Relaxed structures from a DFT study of the gas-phase oxidative addition Rh(hfac)(CO) + NH3 → RhH(hfac)(NH2)(CO); hfac: hexafluoroacetylacetonate

They can include metastable forms and fragments. Learned potentials proposed many of the starting structures.

A free molecule (6 C, 6 F, 1 H, 3 O and 1 Rh atoms, singlet), relaxed in ωB97X-D3(BJ):
17
pbc="F F F"
Rh -1.636 1.319 1.241
C -1.527 2.995 2.05
O -1.443 4.02 2.542
O -1.839 -0.494 0.396
C -0.92 -1.093 -0.226
C 0.387 -0.655 -0.46
H 1.061 -1.299 -1.018
C 0.868 0.582 -0.006
O 0.276 1.478 0.652
C 2.328 0.975 -0.328
F 2.985 0.01 -0.99
F 2.347 2.082 -1.085
F 2.998 1.228 0.804
C -1.36 -2.47 -0.77
F -2.381 -2.318 -1.628
F -1.773 -3.252 0.238
F -0.371 -3.109 -1.412

A free molecule (6 C, 6 F, 1 H, 3 O and 1 Rh atoms, triplet), relaxed in ωB97X-D3(BJ):
17
pbc="F F F"
Rh -1.301 0.905 2.007
C -2.011 2.558 2.654
O -2.408 3.569 2.99
O -0.417 1.591 0.109
C 0.186 0.846 -0.692
C 0.44 -0.538 -0.601
H 0.989 -1.016 -1.408
C 0.026 -1.326 0.474
O -0.618 -0.992 1.507
C 0.369 -2.835 0.457
F 1.076 -3.198 -0.624
F 1.089 -3.154 1.544
F -0.759 -3.562 0.474
C 0.715 1.603 -1.939
F 1.605 2.533 -1.561
F -0.297 2.221 -2.565
F 1.316 0.795 -2.827

A free molecule (6 C, 6 F, 4 H, 1 N, 3 O and 1 Rh atoms, singlet), relaxed in ωB97X-D3(BJ):
21
pbc="F F F"
Rh -1.564 -0.923 -0.164
C -3.113 -0.959 -1.192
O -4.047 -1.011 -1.834
H -0.919 -1.627 -1.326
N -2.208 -2.383 0.924
H -1.42 -2.859 1.358
H -2.803 -3.095 0.516
O -0.893 0.894 -0.994
C 0.228 1.4 -0.762
C 1.242 0.937 0.096
H 2.163 1.509 0.168
C 1.102 -0.203 0.888
O 0.132 -1.007 0.965
C 2.255 -0.591 1.843
F 2.697 -1.823 1.548
F 1.819 -0.593 3.111
F 3.297 0.251 1.765
C 0.463 2.716 -1.543
F -0.45 3.63 -1.182
F 0.34 2.496 -2.86
F 1.68 3.239 -1.324

The reactants' complex (6 C, 6 F, 4 H, 1 N, 3 O and 1 Rh atoms, singlet), relaxed in ωB97X-D3(BJ):
21
pbc="F F F"
Rh -0.118 0.705 1.58
C 0.358 2.149 2.599
O 0.647 3.046 3.25
O 0.825 1.455 -0.054
C 0.871 0.886 -1.169
C 0.314 -0.346 -1.562
H 0.461 -0.678 -2.586
C -0.418 -1.156 -0.693
O -0.699 -0.956 0.52
C -0.991 -2.488 -1.221
F -0.68 -2.723 -2.505
F -0.523 -3.515 -0.491
F -2.332 -2.487 -1.117
C 1.662 1.706 -2.215
F 2.917 1.914 -1.787
F 1.081 2.901 -2.402
F 1.734 1.093 -3.409
N -1.138 -0.234 3.13
H -1.93 0.299 3.477
H -0.548 -0.468 3.922
H -1.493 -1.102 2.733
